Relaxed crystal structures

La3Pd6Ga2 (Im-3m), relaxed in r2SCAN:
{"group": "Im-3m", "cell": {"a": 9.629}, "sites": [["La", "12e", 0.2912, 0, 0], ["Pd", "24h", 0, 0.3328, 0.3328], ["Ga", "8c", 0.25, 0.25, 0.25]]}

Pd5GaI2 (I4/mmm), relaxed in r2SCAN:
{"group": "I4/mmm", "cell": {"a": 4.101, "c": 20.332}, "sites": [["Ga", "2a", 0, 0, 0], ["Pd", "2b", 0, 0, 0.5], ["Pd", "8g", 0, 0.5, 0.0845], ["I", "4e", 0, 0, 0.3244]]}

Pd3Pt2GaI2 (I-4m2), relaxed in r2SCAN:
{"group": "I-4m2", "cell": {"a": 4.066, "c": 20.306}, "sites": [["Ga", "2a", 0, 0, 0], ["Pd", "2b", 0, 0, 0.5], ["Pd", "4f", 0, 0.5, 0.0869], ["Pt", "4f", 0, 0.5, 0.9135], ["I", "4e", 0, 0, 0.3208]]}

Pd4GaTh2O3 (I4/mmm), relaxed in r2SCAN:
{"group": "I4/mmm", "cell": {"a": 3.962, "c": 40.516}, "sites": [["Pd", "4c", 0, 0.5, 0], ["Ga", "4e", 0, 0, 0.0436], ["Pd", "4e", 0, 0, 0.4519], ["Pd", "8g", 0, 0.5, 0.0947], ["Th", "4e", 0, 0, 0.1474], ["O", "8g", 0, 0.5, 0.1809], ["Th", "4e", 0, 0, 0.2846], ["O", "4d", 0, 0.5, 0.25]]}

La2Pd5GaO2 (I4/mmm), relaxed in r2SCAN:
{"group": "I4/mmm", "cell": {"a": 4.013, "c": 22.144}, "sites": [["Ga", "2a", 0, 0, 0], ["Pd", "2b", 0, 0, 0.5], ["Pd", "8g", 0, 0.5, 0.0814], ["La", "4e", 0, 0, 0.1935], ["O", "4d", 0, 0.5, 0.25]]}

Pd3Ga (Pm-3m), relaxed in r2SCAN:
{"group": "Pm-3m", "cell": {"a": 3.885}, "sites": [["Ga", "1a", 0, 0, 0], ["Pd", "3c", 0, 0.5, 0.5]]}

Pd17Ga5Th10O18 (I4/mmm), relaxed in r2SCAN:
{"group": "I4/mmm", "cell": {"a": 3.975, "c": 95.878}, "sites": [["Ga", "2a", 0, 0, 0], ["Pd", "2b", 0, 0, 0.5], ["Pd", "8g", 0, 0.5, 0.0192], ["Ga", "4e", 0, 0, 0.4618], ["Pd", "4e", 0, 0, 0.0384], ["Pd", "8g", 0, 0.5, 0.0577], ["Ga", "4e", 0, 0, 0.0756], ["Pd", "4e", 0, 0, 0.4225], ["Pd", "8g", 0, 0.5, 0.0969], ["Th", "4e", 0, 0, 0.1193], ["O", "8g", 0, 0.5, 0.1334], ["Th", "4e", 0, 0, 0.352], ["O", "8g", 0, 0.5, 0.1626], ["Th", "4e", 0, 0, 0.1771], ["O", "8g", 0, 0.5, 0.1917], ["Th", "4e", 0, 0, 0.2937], ["O", "8g", 0, 0.5, 0.2209], ["Th", "4e", 0, 0, 0.2354], ["O", "4d", 0, 0.5, 0.25]]}

La2Pd11Ga3Th4O10 (I4/mmm), relaxed in r2SCAN:
{"group": "I4/mmm", "cell": {"a": 3.984, "c": 59.378}, "sites": [["Pd", "2a", 0, 0, 0], ["Ga", "2b", 0, 0, 0.5], ["Pd", "8g", 0, 0.5, 0.0308], ["Ga", "4e", 0, 0, 0.0621], ["Pd", "4e", 0, 0, 0.4381], ["Pd", "8g", 0, 0.5, 0.0925], ["La", "4e", 0, 0, 0.1347], ["O", "8g", 0, 0.5, 0.1561], ["Th", "4e", 0, 0, 0.3205], ["O", "8g", 0, 0.5, 0.203], ["Th", "4e", 0, 0, 0.2265], ["O", "4d", 0, 0.5, 0.25]]}

La2Pd11Ga3Th4O10 (Cmcm), relaxed in r2SCAN:
{"group": "Cmcm", "cell": {"a": 59.308, "b": 5.65, "c": 5.633}, "sites": [["La", "8g", 0.1346, 0.2495, 0.25], ["Pd", "4c", 0, 0.2929, 0.25], ["Pd", "8e", 0.0274, 0, 0], ["Pd", "8e", 0.0949, 0, 0], ["Pd", "8e", 0.4104, 0, 0], ["Pd", "8e", 0.466, 0, 0], ["Pd", "8g", 0.0617, 0.7901, 0.25], ["Ga", "4c", 0, 0.7371, 0.25], ["Ga", "8g", 0.0619, 0.2384, 0.25], ["Th", "8g", 0.1795, 0.75, 0.25], ["Th", "8g", 0.2265, 0.2499, 0.25], ["O", "8e", 0.1561, 0, 0], ["O", "8e", 0.203, 0, 0], ["O", "8e", 0.25, 0, 0], ["O", "8e", 0.2971, 0, 0], ["O", "8e", 0.3441, 0, 0]]}

La2Pd10PtGa3Th4O10 (Cmcm), relaxed in r2SCAN:
{"group": "Cmcm", "cell": {"a": 59.432, "b": 5.649, "c": 5.633}, "sites": [["La", "8g", 0.1349, 0.2494, 0.25], ["Pt", "4c", 0, 0.2964, 0.25], ["Pd", "8e", 0.0273, 0, 0], ["Pd", "8e", 0.0952, 0, 0], ["Pd", "8e", 0.4102, 0, 0], ["Pd", "8e", 0.4655, 0, 0], ["Pd", "8g", 0.062, 0.7926, 0.25], ["Ga", "4c", 0, 0.7366, 0.25], ["Ga", "8g", 0.0624, 0.2387, 0.25], ["Th", "8g", 0.1796, 0.75, 0.25], ["Th", "8g", 0.2265, 0.2499, 0.25], ["O", "8e", 0.1563, 0, 0], ["O", "8e", 0.2031, 0, 0], ["O", "8e", 0.25, 0, 0], ["O", "8e", 0.297, 0, 0], ["O", "8e", 0.3439, 0, 0]]}

La2Pd11Ga3Th4O10 (Cmce), relaxed in r2SCAN:
{"group": "Cmce", "cell": {"a": 60.652, "b": 5.582, "c": 5.582}, "sites": [["Pd", "4a", 0, 0, 0], ["Ga", "4b", 0.5, 0, 0], ["Pd", "16g", 0.0323, 0.3079, 0.1921], ["Pd", "8d", 0.0637, 0, 0], ["Ga", "8d", 0.4344, 0, 0], ["Pd", "16g", 0.0949, 0.2493, 0.2508], ["La", "8d", 0.3637, 0, 0], ["O", "16g", 0.1575, 0.2501, 0.2499], ["Th", "8d", 0.1806, 0, 0], ["O", "16g", 0.2037, 0.25, 0.25], ["Th", "8d", 0.2731, 0, 0], ["O", "8e", 0.25, 0.25, 0.25]]}

La2Pd11Ga3Th4O10 (P4mm), relaxed in r2SCAN:
{"group": "P4mm", "cell": {"a": 4.008, "c": 58.502}, "sites": [["La", "1a", 0, 0, 0], ["La", "1b", 0.5, 0.5, 0.4254], ["La", "1a", 0, 0, 0.4703], ["La", "1b", 0.5, 0.5, 0.6177], ["Th", "1b", 0.5, 0.5, 0.0454], ["Th", "1a", 0, 0, 0.093], ["Th", "1b", 0.5, 0.5, 0.1405], ["Th", "1a", 0, 0, 0.1881], ["Th", "1b", 0.5, 0.5, 0.2357], ["Th", "1a", 0, 0, 0.2833], ["Th", "1b", 0.5, 0.5, 0.3309], ["Th", "1a", 0, 0, 0.3786], ["O", "2c", 0.5, 0, 0.0204], ["O", "2c", 0.5, 0, 0.0679], ["O", "2c", 0.5, 0, 0.1155], ["O", "2c", 0.5, 0, 0.1631], ["O", "2c", 0.5, 0, 0.2106], ["O", "2c", 0.5, 0, 0.2582], ["O", "2c", 0.5, 0, 0.3058], ["O", "2c", 0.5, 0, 0.3534], ["O", "2c", 0.5, 0, 0.4008], ["O", "2c", 0.5, 0, 0.4524], ["Pd", "2c", 0.5, 0, 0.5193], ["Pd", "2c", 0.5, 0, 0.5812], ["Pd", "2c", 0.5, 0, 0.6549], ["Pd", "2c", 0.5, 0, 0.7178], ["Pd", "2c", 0.5, 0, 0.7694], ["Pd", "2c", 0.5, 0, 0.8319], ["Pd", "2c", 0.5, 0, 0.8937], ["Pd", "2c", 0.5, 0, 0.9555], ["Ga", "1a", 0, 0, 0.5484], ["Pd", "1b", 0.5, 0.5, 0.5499], ["Pd", "1a", 0, 0, 0.6184], ["Ga", "1a", 0, 0, 0.6883], ["Pd", "1b", 0.5, 0.5, 0.6857], ["Ga", "1b", 0.5, 0.5, 0.7436], ["Ga", "1a", 0, 0, 0.7994], ["Pd", "1b", 0.5, 0.5, 0.8012], ["Ga", "1b", 0.5, 0.5, 0.8625], ["Pd", "1a", 0, 0, 0.8628], ["Ga", "1a", 0, 0, 0.9255], ["Pd", "1b", 0.5, 0.5, 0.9249]]}
